Relaxed structures: F-43m CdS(110) on Pnma SnSe(100)

3 cells of CdS(110) on 4 of SnSe(100), with [1-10] along [010]; the film is strained by +4.8% and −0.8% in the plane and −2.6% along its normal. The learned potential PET-MAD placed the film on the substrate, for up to three pairs of terminations. DFT then relaxed up to 6 Å on each side of the interface, with the rest of the substrate held and the rest of the film rigid, and the same atoms of each slab alone.

The interface (33 Cd, 33 S, 32 Se and 32 Sn atoms), relaxed in r2SCAN+rVV10:
130
Lattice="4.1122 0 0 0 18.4323 0 0 0 57.6" pbc="T T F"
Sn 3.068 4.126 7.141
Sn 3.068 8.734 7.141
Sn 3.068 13.342 7.141
Sn 3.068 17.95 7.141
Se 1.012 2.27 7.446
Se 1.012 6.878 7.446
Se 1.012 11.486 7.446
Se 1.012 16.095 7.446
Se 3.067 4.575 9.843
Se 3.067 9.184 9.843
Se 3.067 13.792 9.843
Se 3.067 18.4 9.843
Sn 1.01 1.81 10.145
Sn 1.01 6.418 10.145
Sn 1.01 11.026 10.145
Sn 1.01 15.634 10.145
Sn 3.084 2.869 12.905
Sn 3.084 7.477 12.905
Sn 3.084 12.085 12.905
Sn 3.084 16.693 12.905
Se 1.028 0.089 13.24
Se 1.028 4.697 13.24
Se 1.028 9.305 13.24
Se 1.028 13.913 13.24
Se 3.084 2.393 15.629
Se 3.084 7.001 15.629
Se 3.084 11.609 15.629
Se 3.084 16.217 15.629
Sn 1.028 0.565 15.965
Sn 1.028 5.173 15.965
Sn 1.028 9.781 15.965
Sn 1.028 14.389 15.965
Sn 3.084 4.043 18.648
Sn 3.084 8.651 18.648
Sn 3.084 13.259 18.648
Sn 3.084 17.868 18.648
Se 1.028 2.216 18.983
Se 1.028 6.824 18.983
Se 1.028 11.432 18.983
Se 1.028 16.04 18.983
Se 3.084 4.519 21.372
Se 3.084 9.128 21.372
Se 3.084 13.736 21.372
Se 3.084 18.344 21.372
Sn 1.028 1.739 21.708
Sn 1.028 6.347 21.708
Sn 1.028 10.956 21.708
Sn 1.028 15.563 21.708
Sn 3.077 7.592 24.293
Sn 3.074 2.871 24.422
Se 1.021 9.422 24.51
Sn 3.072 12.196 24.569
Se 1.018 4.723 24.726
Sn 3.07 16.742 24.654
Se 1.016 13.998 24.784
Se 1.014 0.148 24.962
Se 3.075 7.136 27.093
Se 3.071 2.561 27.159
Sn 1.014 9.551 27.328
Sn 1.019 5.296 27.372
Se 3.069 16.185 27.396
Se 3.071 11.525 27.5
Sn 1.014 0.797 27.652
Sn 1.012 14.266 27.681
S 0.987 2.912 30.179
S 0.997 9.262 30.227
Cd 3.054 10.709 30.237
Cd 3.05 16.706 30.238
S 0.994 15.309 30.341
Cd 3.043 4.194 30.616
Cd 0.978 7.665 32.147
S 3.034 18.381 32.147
Cd 0.978 1.436 32.211
S 3.034 6.13 32.188
S 3.037 12.275 32.233
Cd 0.98 13.753 32.3
S 0.964 3.041 34.218
Cd 3.019 4.561 34.231
S 0.964 9.169 34.229
Cd 3.02 10.678 34.217
Cd 3.02 16.855 34.197
S 0.964 15.362 34.272
Cd 0.96 1.482 36.238
S 3.015 6.113 36.237
Cd 0.96 7.626 36.238
S 3.015 12.258 36.237
Cd 0.96 13.77 36.238
S 3.015 18.402 36.237
S 0.959 3.041 38.255
Cd 3.016 4.554 38.256
S 0.959 9.185 38.255
Cd 3.016 10.698 38.256
S 0.959 15.33 38.255
Cd 3.016 16.842 38.256
Cd 0.96 1.482 40.274
S 3.015 6.113 40.272
Cd 0.96 7.626 40.274
S 3.015 12.258 40.272
Cd 0.96 13.77 40.274
S 3.015 18.402 40.272
S 0.959 3.041 42.29
Cd 3.016 4.554 42.291
S 0.959 9.185 42.29
Cd 3.016 10.698 42.291
S 0.959 15.33 42.29
Cd 3.016 16.842 42.291
Cd 0.96 1.482 44.309
S 3.015 6.113 44.308
Cd 0.96 7.626 44.309
S 3.015 12.258 44.308
Cd 0.96 13.77 44.309
S 3.015 18.402 44.308
Cd 3.017 4.512 46.261
Cd 3.017 10.656 46.261
Cd 3.017 16.8 46.261
S 0.96 3.002 46.353
S 0.96 9.146 46.353
S 0.96 15.29 46.353
S 3.019 6.087 48.29
S 3.019 12.231 48.29
S 3.019 18.375 48.29
Cd 0.964 1.445 48.448
Cd 0.964 7.59 48.448
Cd 0.964 13.734 48.448
Cd 3.019 4.116 49.815
Cd 3.019 10.26 49.815
Cd 3.019 16.404 49.815
S 0.964 2.934 50.464
S 0.964 9.078 50.464
S 0.964 15.222 50.464

The strained slab of F-43m CdS(110) alone (33 Cd and 33 S atoms), relaxed in r2SCAN+rVV10:
66
Lattice="4.1122 0 0 0 18.4323 0 0 0 33.6" pbc="T T F"
S 0.945 2.949 6.609
S 0.945 9.093 6.609
S 0.945 15.237 6.609
Cd 3 4.131 7.258
Cd 3 10.275 7.258
Cd 3 16.419 7.258
Cd 0.945 1.461 8.626
Cd 0.945 7.605 8.626
Cd 0.945 13.749 8.626
S 3 6.102 8.783
S 3 12.246 8.783
S 3 18.39 8.783
S 0.942 3.017 10.721
S 0.942 9.161 10.721
S 0.942 15.305 10.721
Cd 2.998 4.527 10.81
Cd 2.998 10.671 10.81
Cd 2.998 16.815 10.81
Cd 0.941 1.498 12.765
S 2.997 6.129 12.764
Cd 0.941 7.642 12.765
S 2.997 12.273 12.764
Cd 0.941 13.786 12.765
S 2.997 18.417 12.764
S 0.941 3.057 14.781
Cd 2.997 4.569 14.783
S 0.941 9.201 14.781
Cd 2.997 10.714 14.783
S 0.941 15.345 14.781
Cd 2.997 16.858 14.783
Cd 0.941 1.498 16.8
S 2.997 6.129 16.799
Cd 0.941 7.642 16.8
S 2.997 12.273 16.799
Cd 0.941 13.786 16.8
S 2.997 18.417 16.799
S 0.941 3.057 18.817
Cd 2.997 4.569 18.818
S 0.941 9.201 18.817
Cd 2.997 10.714 18.818
S 0.941 15.345 18.817
Cd 2.997 16.858 18.818
Cd 0.941 1.498 20.836
S 2.997 6.129 20.835
Cd 0.941 7.642 20.836
S 2.997 12.273 20.835
Cd 0.941 13.786 20.836
S 2.997 18.417 20.835
Cd 2.998 4.527 22.788
Cd 2.998 10.672 22.788
Cd 2.998 16.816 22.788
S 0.942 3.017 22.88
S 0.942 9.161 22.88
S 0.942 15.305 22.88
S 3.001 6.102 24.816
S 3.001 12.246 24.816
S 3.001 18.39 24.816
Cd 0.945 1.461 24.975
Cd 0.945 7.605 24.975
Cd 0.945 13.749 24.975
Cd 3.001 4.131 26.342
Cd 3.001 10.275 26.342
Cd 3.001 16.419 26.342
S 0.945 2.949 26.991
S 0.945 9.093 26.991
S 0.945 15.238 26.991
